Relaxed structures: P-421m BaTe3(100) on Fm-3m CaF2(111)

3 cells of BaTe3(100) on 8 of CaF2(111), with [010] along [10-1]; the film is strained by +0.1% and −3.7% in the plane and +2.3% along its normal. The learned potential PET-MAD placed the film on the substrate, for up to three pairs of terminations. DFT then relaxed up to 6 Å on each side of the interface, with the rest of the substrate held and the rest of the film rigid, and the same atoms of each slab alone.

The interface (18 Ba, 48 Ca, 96 F and 54 Te atoms), relaxed in r2SCAN+rVV10:
216
Lattice="7.6747 0 0 0 13.293 0 0 0 57.6" pbc="T T F"
F 0.004 0.002 7.045
F 3.842 0.002 7.045
F 1.923 3.325 7.045
F 5.76 3.325 7.045
F 0.004 6.649 7.045
F 3.842 6.649 7.045
F 1.923 9.972 7.045
F 5.76 9.972 7.045
Ca 1.921 1.106 7.854
Ca 5.758 1.106 7.854
Ca 0.002 4.429 7.854
Ca 3.839 4.429 7.854
Ca 1.921 7.753 7.854
Ca 5.758 7.753 7.854
Ca 0.002 11.076 7.854
Ca 3.839 11.076 7.854
F 0.004 2.216 8.645
F 3.842 2.216 8.645
F 1.923 5.539 8.645
F 5.761 5.539 8.645
F 0.004 8.862 8.645
F 3.842 8.862 8.645
F 1.923 12.185 8.645
F 5.761 12.185 8.645
F 1.919 1.107 10.187
F 5.757 1.107 10.187
F 0 4.431 10.187
F 3.838 4.431 10.187
F 1.919 7.754 10.187
F 5.757 7.754 10.187
F 0 11.077 10.187
F 3.838 11.077 10.187
Ca 3.834 2.215 10.971
Ca 7.671 2.215 10.971
Ca 1.915 5.538 10.971
Ca 5.752 5.538 10.971
Ca 3.834 8.861 10.971
Ca 7.671 8.861 10.971
Ca 1.915 12.185 10.971
Ca 5.752 12.185 10.971
F 1.919 3.322 11.759
F 5.756 3.322 11.759
F 0 6.645 11.759
F 3.838 6.645 11.759
F 1.919 9.968 11.759
F 5.756 9.968 11.759
F 0 13.291 11.759
F 3.838 13.291 11.759
F 0 2.216 13.331
F 3.837 2.216 13.331
F 1.919 5.539 13.331
F 5.756 5.539 13.331
F 0 8.862 13.331
F 3.837 8.862 13.331
F 1.919 12.185 13.331
F 5.756 12.185 13.331
Ca 0 0 14.114
Ca 3.837 0 14.114
Ca 1.919 3.323 14.114
Ca 5.756 3.323 14.114
Ca 0 6.647 14.114
Ca 3.837 6.647 14.114
Ca 1.919 9.97 14.114
Ca 5.756 9.97 14.114
F 1.919 1.108 14.897
F 5.756 1.108 14.897
F 0 4.431 14.897
F 3.837 4.431 14.897
F 1.919 7.754 14.897
F 5.756 7.754 14.897
F 0 11.077 14.897
F 3.837 11.077 14.897
F 0 0 16.464
F 3.837 0 16.464
F 1.919 3.323 16.464
F 5.756 3.323 16.464
F 0 6.647 16.464
F 3.837 6.647 16.464
F 1.919 9.97 16.464
F 5.756 9.97 16.464
Ca 1.919 1.108 17.247
Ca 5.756 1.108 17.247
Ca 0 4.431 17.247
Ca 3.837 4.431 17.247
Ca 1.919 7.754 17.247
Ca 5.756 7.754 17.247
Ca 0 11.077 17.247
Ca 3.837 11.077 17.247
F 0 2.216 18.03
F 3.837 2.216 18.03
F 1.919 5.539 18.03
F 5.756 5.539 18.03
F 0 8.862 18.03
F 3.837 8.862 18.03
F 1.919 12.185 18.03
F 5.756 12.185 18.03
F 1.918 1.108 19.601
F 5.757 1.107 19.596
F 3.84 4.419 19.596
F 7.67 4.419 19.593
F 1.915 7.752 19.591
F 5.757 7.751 19.586
F 3.841 11.088 19.593
F 7.67 11.088 19.591
Ca 3.841 2.213 20.386
Ca 7.671 2.211 20.391
Ca 1.915 5.535 20.365
Ca 5.755 5.525 20.378
Ca 3.84 8.863 20.353
Ca 7.671 8.86 20.361
Ca 1.917 12.197 20.375
Ca 5.758 12.188 20.38
F 3.843 6.644 21.134
F 7.663 6.633 21.145
F 1.914 9.988 21.124
F 3.846 0.004 21.175
F 7.667 0.002 21.183
F 1.914 3.322 21.162
F 5.759 3.303 21.189
F 5.758 9.97 21.151
F 0.023 2.203 22.746
F 3.81 2.225 22.728
F 5.734 5.505 22.71
F 1.931 5.556 22.679
F 0.024 8.839 22.67
F 3.806 8.877 22.653
F 1.927 12.214 22.712
F 5.754 12.163 22.727
Ca 1.94 9.948 23.431
Ca 1.923 3.333 23.485
Ca 5.756 3.324 23.547
Ca 3.823 6.64 23.456
Ca 7.659 6.666 23.471
Ca 5.745 9.966 23.472
Ca 3.836 13.287 23.511
Ca 7.668 13.287 23.529
F 5.684 7.781 24.118
F 5.728 1.093 24.235
F 0.054 4.491 24.231
F 0.07 10.989 24.211
F 3.803 4.443 24.342
F 1.946 7.754 24.318
F 3.806 11.055 24.309
F 1.922 1.108 24.417
Te 6.962 11.95 26.814
Te 6.923 2.895 26.927
Te 7.137 7.366 26.942
Te 5.448 9.152 28.304
Te 5.468 0.389 28.412
Te 5.439 4.745 28.41
Ba 1.414 0.748 28.771
Ba 1.379 5.178 28.814
Ba 1.365 9.651 28.759
Te 3.851 7.475 29.981
Te 3.858 11.84 29.98
Te 3.822 3.053 30.061
Te 7.533 2.975 31.007
Te 7.539 7.417 31.011
Te 7.531 11.845 31.003
Ba 5.245 0.781 32.576
Te 1.408 1.288 32.599
Ba 5.245 5.212 32.576
Te 1.408 5.719 32.599
Ba 5.245 9.643 32.576
Te 1.408 10.15 32.599
Te 2.977 2.997 34.218
Te 2.977 7.428 34.218
Te 2.977 11.859 34.218
Te 6.785 2.999 35.033
Te 6.785 7.43 35.033
Te 6.785 11.861 35.033
Te 5.252 0.25 36.684
Ba 1.416 0.765 36.655
Te 5.252 4.681 36.684
Ba 1.416 5.196 36.655
Te 5.252 9.112 36.684
Ba 1.416 9.627 36.655
Te 3.681 2.974 38.299
Te 3.681 7.405 38.299
Te 3.681 11.836 38.299
Te 7.544 2.976 39.113
Te 7.544 7.407 39.113
Te 7.544 11.838 39.113
Ba 5.245 0.781 40.733
Ba 5.245 5.212 40.733
Ba 5.245 9.643 40.733
Te 1.408 1.288 40.757
Te 1.408 5.719 40.757
Te 1.408 10.15 40.757
Te 2.977 2.997 42.375
Te 2.977 7.428 42.375
Te 2.977 11.859 42.375
Te 6.785 2.999 43.19
Te 6.785 7.43 43.19
Te 6.785 11.861 43.19
Te 5.252 0.25 44.841
Ba 1.416 0.765 44.812
Te 5.252 4.681 44.841
Ba 1.416 5.196 44.812
Te 5.252 9.112 44.841
Ba 1.416 9.627 44.812
Te 3.676 2.982 46.428
Te 3.676 7.414 46.428
Te 3.676 11.845 46.428
Te 0.04 2.939 47.456
Te 0.04 7.37 47.456
Te 0.04 11.801 47.456
Ba 5.224 0.768 48.617
Ba 5.224 5.199 48.617
Ba 5.224 9.63 48.617
Te 1.668 1.224 49.148
Te 1.668 5.655 49.148
Te 1.668 10.086 49.148
Te 3.268 2.993 50.623
Te 3.268 7.424 50.623
Te 3.268 11.855 50.623

The strained slab of P-421m BaTe3(100) alone (18 Ba and 54 Te atoms), relaxed in r2SCAN+rVV10:
72
Lattice="7.6747 0 0 0 13.293 0 0 0 38.4" pbc="T T F"
Te 7.057 2.936 7.307
Te 7.056 7.367 7.306
Te 7.058 11.8 7.306
Te 5.502 0.287 8.796
Te 5.501 4.719 8.796
Te 5.501 9.149 8.796
Ba 1.377 0.73 9.293
Ba 1.376 5.161 9.293
Ba 1.376 9.592 9.292
Te 3.878 3 10.455
Te 3.878 7.431 10.455
Te 3.878 11.861 10.455
Te 7.522 2.948 11.499
Te 7.522 7.379 11.499
Te 7.522 11.81 11.499
Ba 5.234 0.746 13.066
Te 1.397 1.254 13.089
Ba 5.234 5.177 13.066
Te 1.397 5.685 13.089
Ba 5.234 9.608 13.066
Te 1.397 10.116 13.089
Te 2.966 2.962 14.708
Te 2.966 7.393 14.708
Te 2.966 11.824 14.708
Te 6.775 2.964 15.523
Te 6.775 7.395 15.523
Te 6.775 11.826 15.523
Ba 1.405 0.73 17.145
Ba 1.405 5.161 17.145
Ba 1.405 9.592 17.145
Te 5.241 0.215 17.174
Te 5.241 4.646 17.174
Te 5.241 9.077 17.174
Te 3.67 2.939 18.789
Te 3.67 7.37 18.789
Te 3.67 11.801 18.789
Te 7.533 2.942 19.603
Te 7.533 7.373 19.603
Te 7.533 11.804 19.603
Ba 5.234 0.746 21.223
Te 1.397 1.254 21.246
Ba 5.234 5.177 21.223
Te 1.397 5.685 21.246
Ba 5.234 9.608 21.223
Te 1.397 10.116 21.246
Te 2.966 2.962 22.865
Te 2.966 7.393 22.865
Te 2.966 11.824 22.865
Te 6.775 2.964 23.68
Te 6.775 7.395 23.68
Te 6.775 11.826 23.68
Te 5.241 0.215 25.331
Ba 1.405 0.73 25.302
Te 5.241 4.646 25.331
Ba 1.405 5.161 25.302
Te 5.241 9.077 25.331
Ba 1.405 9.592 25.302
Te 3.666 2.948 26.918
Te 3.666 7.379 26.918
Te 3.666 11.81 26.918
Te 0.029 2.904 27.946
Te 0.029 7.335 27.946
Te 0.029 11.766 27.946
Ba 5.213 0.734 29.107
Ba 5.213 5.165 29.107
Ba 5.213 9.596 29.107
Te 1.657 1.189 29.637
Te 1.657 5.62 29.637
Te 1.657 10.051 29.637
Te 3.258 2.958 31.113
Te 3.258 7.389 31.113
Te 3.258 11.82 31.113
